Trigonal CaHgPH from first principles

This crystal was built from CaZnPH (R-3m; itself a constructed crystal) by replacing Zn by Hg.

PBEsol: plane-wave DFT (VASP), gave the structure
HSE06: hybrid DFT (VASP), at the PBEsol geometry
MACE-MPA-0+D3(BJ): machine-learned potential, relaxed for itself

Computing times, on virtual CPUs of a shared Intel Xeon server
Method | k-points | One run
PBEsol (VASP) | 8×8×8 | 2.4 min on 1 CPU
r2SCAN (VASP) | 8×8×8 | 2.6 min on 6 CPUs
MS-B86bl (VASP) | 8×8×8 | 7.3 min on 2 CPUs
HSE12 (VASP) | 4×4×4 | 3.6 min on 16 CPUs
HSE06 (VASP) | 4×4×4 | 3.1 min on 16 CPUs
MACE-MPA-0+D3(BJ) | n/a | under 1 s on 1 CPU
One run is the wall time to compute the 8-atom cell from scratch, at fixed geometry with those k-points, plus any analysis of its bands, orbitals and charges, which differs between methods. Semilocal runs correct the energies, forces and stresses of HSE12 (VASP) and HSE06 (VASP) for a coarse k-mesh, and a single run's time leaves them out.

Spin-orbit coupling is left out of the properties listed below, though the crystal holds Hg. The formation energy's elemental references include orthorhombic P. The HSE06 k-mesh is coarse, which can put its gap about 0.05 eV off.

The crystal is trigonal (R-3m). Its primitive cell in JSON:
{"lattice_angstrom": [[-2.1152, 3.6636, 0.0], [2.1152, 3.6636, 0.0], [2.1152, -1.2212, -9.407]], "species": ["H", "H", "P", "P", "Ca", "Ca", "Hg", "Hg"], "fractional": [[0.6418, 0.1791, 0.4627], [0.3582, 0.8209, 0.5373], [0.2133, 0.3934, 0.8199], [0.7867, 0.6066, 0.1801], [0.0, 0.0, 0.0], [0.0, 0.5, 0.5], [0.5084, 0.2458, 0.2626], [0.4916, 0.7542, 0.7374]]}

Band gap (eV): PBEsol gives 0.51, HSE06 gives 1.44
Formation energy (eV/atom): PBEsol gives −0.508, MACE-MPA-0+D3(BJ) gives −0.507
Volume per atom (Å³): PBEsol gives 18.22, MACE-MPA-0+D3(BJ) gives 18.30
Bulk modulus (GPa): PBEsol gives 58, MACE-MPA-0+D3(BJ) gives 52

In PBEsol the gap is direct; the valence edge is mainly H s and P p; the conduction edge is mainly Hg s and P s.

At 0 K, PBEsol finds no imaginary vibration at the zone centre.